Relaxed point defects in Cd2Mg2TeS3 (Pmn21)

Each is one defect in a periodic cell, named by the atoms that it adds and removes. Nearby atoms may have rearranged, and its site needn't be the most stable one. Unless it was free, the lattice is the bulk crystal's, which may come from another functional.

Li in place of one Mg atom (Cd12LiMg11S18Te6, charge +1), loosely relaxed in r2SCAN+rVV10:
48
Lattice="0 7.248 -6.8044 8.4268 0 -6.8044 -8.4268 -7.248 -6.8044" pbc="T T T"
Te 0.093 -1.119 -17.871
Cd -0.195 1.476 -16.929
S 2.16 -2.418 -14.612
S -2.065 -2.517 -14.531
Te 4.163 1.245 -14.45
S 6.343 4.761 -14.501
S -0.072 -5.883 -14.422
S -0.048 1.311 -14.382
Te -4.354 1.271 -14.219
Cd 0.037 -1.184 -13.943
Cd -4.206 -1.463 -13.675
Mg -1.979 2.519 -13.565
Mg 1.876 2.546 -13.554
Mg -2.032 -4.757 -13.534
S 1.362 -3.956 -11.188
S -2.345 -4.881 -11.105
Te 0.232 -1.741 -11.124
S -4.093 -1.437 -11.092
S 4.293 -1.375 -11.064
S 2.234 2.426 -11.137
S -1.986 2.457 -11.101
S 6.296 2.533 -11.13
S 4.269 5.916 -10.931
Cd 4.326 1.047 -10.413
Cd -4.403 -6.144 -10.263
Cd -3.697 0.85 -10.269
Mg -6.113 -2.5 -10.214
Mg 6.252 4.764 -10.16
Mg -2.259 -2.699 -10.138
Mg 2.355 4.683 -10.149
Cd 0.168 1.821 -9.968
Li 2.643 -2.436 -9.844
S -2.044 -2.502 -7.732
S 2.07 4.71 -7.716
S 2.114 -2.491 -7.599
Te 4.164 1.181 -7.639
S -0.031 1.296 -7.568
Cd 0.007 6.119 -7.082
Cd 0.053 -1.211 -6.969
Mg -6.659 -4.564 -6.787
Cd -4.153 -1.433 -6.76
Cd 4.218 -1.439 -6.681
Mg -1.969 2.54 -6.741
Mg 1.94 2.489 -6.71
S 2.059 2.499 -4.285
Te 0.06 -1.25 -4.168
Cd -0.065 1.432 -3.36
Mg -2.243 -2.493 -3.323

Li in place of one Mg atom (Cd12LiMg11S18Te6, atomic moments summing to 0.6 μB), loosely relaxed in r2SCAN+rVV10:
48
Lattice="0 7.248 -6.8044 8.4268 0 -6.8044 -8.4268 -7.248 -6.8044" pbc="T T T"
Te 0.002 -1.237 -17.83
Cd 0.027 1.42 -16.962
S -2.075 -2.485 -14.479
S 2.102 -2.498 -14.535
S 6.3 4.776 -14.502
S -0.009 -5.882 -14.406
Te -4.224 1.227 -14.413
Te 4.185 1.232 -14.434
S -0.012 1.344 -14.387
Cd 0.04 -1.15 -13.872
Cd -4.218 -1.432 -13.561
Mg -1.954 -4.727 -13.521
Mg -1.955 2.525 -13.527
Mg 1.921 2.562 -13.526
S -2.128 -4.783 -11.086
S 2.079 -4.703 -11.106
S -2.137 2.454 -11.086
S 2.126 2.496 -11.089
S 6.274 2.505 -11.101
S 4.147 -1.359 -11.014
S -4.164 -1.34 -10.998
Te 0.036 -1.231 -11.02
S 4.201 5.895 -10.991
Cd -4.23 -6.118 -10.421
Cd 4.211 1.094 -10.437
Cd -4.299 1.166 -10.443
Mg -6.135 -2.527 -10.16
Mg -2.26 -2.574 -10.091
Cd 0.014 1.463 -10.118
Mg 2.249 4.732 -10.126
Mg 6.147 4.728 -10.118
Li 2.412 -2.626 -10.018
S -2.083 -2.481 -7.67
S 2.036 -2.475 -7.691
S 2.071 4.775 -7.688
Te 4.209 1.231 -7.619
S -0.023 1.363 -7.576
Cd 0.011 -1.13 -6.969
Cd -0.033 6.123 -7.041
Cd 4.143 -1.434 -6.757
Mg -6.496 -4.713 -6.715
Cd -4.219 -1.429 -6.729
Mg -1.978 2.549 -6.73
Mg 1.94 2.534 -6.738
S 2.123 2.485 -4.304
Te -0.047 -1.218 -4.166
Cd -0.024 1.461 -3.353
Mg -2.341 -2.532 -3.327

Li in place of one Mg atom (Cd24LiMg23S36Te12, charge -1), relaxed in r2SCAN+rVV10:
96
Lattice="8.4268 7.248 -6.8044 -8.4268 7.248 -6.8044 0 14.496 6.8044" pbc="T T T"
Te -0.009 13.291 -11
Cd 0.061 15.982 -10.161
Mg -2.272 11.978 -10.126
Mg 2.261 11.979 -10.131
S -2.09 12.002 -7.696
S 2.081 12 -7.694
S 2.073 19.224 -7.697
S -2.083 19.251 -7.693
Te -4.212 8.461 -7.615
Te 4.219 8.468 -7.611
S -0.002 8.607 -7.594
Te -4.217 15.703 -7.611
Te 4.206 15.709 -7.614
S -0.003 15.835 -7.595
S -0.005 23.091 -7.597
Cd -0.009 13.355 -7.01
Cd 0.047 20.579 -7.049
Cd 0 27.854 -7.006
Mg -6.478 9.781 -6.704
Mg -1.952 9.777 -6.718
Mg 1.948 9.771 -6.725
Mg 6.494 9.774 -6.716
Cd -4.227 13.042 -6.693
Cd 4.224 13.052 -6.747
Mg -1.946 17.015 -6.735
Mg 1.938 17.035 -6.725
S -2.14 9.738 -4.288
S 2.128 9.736 -4.293
S 6.307 9.74 -4.289
S -6.286 9.76 -4.31
S -6.303 16.987 -4.289
S -2.143 16.991 -4.297
S 2.122 16.98 -4.28
S 6.291 16.992 -4.295
S -2.14 24.243 -4.3
S 2.127 24.24 -4.294
S -4.212 5.891 -4.188
S 4.21 5.9 -4.201
Te -0.002 6.038 -4.211
S -4.237 13.145 -4.191
S 4.214 13.134 -4.189
Te -0.007 13.259 -4.195
S -4.225 20.385 -4.198
S 4.21 20.393 -4.192
Te -0.014 20.53 -4.214
Cd -4.269 8.409 -3.638
Cd 4.228 8.398 -3.614
Cd -4.226 15.586 -3.636
Cd 4.213 15.628 -3.63
Cd -4.217 22.878 -3.624
Cd 4.209 22.88 -3.624
Cd -0.019 15.929 -3.356
Mg -2.265 4.731 -3.315
Mg 2.265 4.733 -3.322
Cd -0.014 8.701 -3.335
Li -6.097 11.929 -3.294
Mg -2.327 11.985 -3.334
Mg 2.269 11.967 -3.321
Mg 6.199 11.995 -3.339
Mg -6.169 19.209 -3.326
Mg -2.274 19.217 -3.327
Mg 2.257 19.224 -3.338
Mg 6.152 19.219 -3.329
Cd -0.008 23.19 -3.348
S -2.071 4.751 -0.887
S 2.079 4.755 -0.903
S -2.099 12.001 -0.891
S 2.072 11.997 -0.886
S -6.349 19.247 -0.889
S -2.086 19.245 -0.89
S 2.081 19.249 -0.896
S 6.343 19.248 -0.892
S 0.006 1.349 -0.796
S -0.004 8.594 -0.786
Te -4.214 15.701 -0.808
Te 4.209 15.706 -0.808
S -0.007 15.845 -0.791
Cd -0.023 13.346 -0.227
Cd -0.006 20.606 -0.221
Cd 0.008 6.106 -0.124
Cd -4.275 13.024 0.034
Cd 4.215 13.037 0.047
Mg -1.955 9.767 0.071
Mg 1.944 9.76 0.084
Mg -6.482 17.005 0.068
Mg -1.958 17.01 0.077
Mg 1.942 17.016 0.07
Mg 6.484 17.011 0.07
Cd -4.218 20.299 0.063
Cd 4.212 20.302 0.051
S -2.133 16.995 2.515
S 2.129 16.997 2.504
Te -0.006 13.282 2.593
Te 0.08 5.967 2.65
Cd -0.011 8.623 3.434
Cd -0.001 15.944 3.458
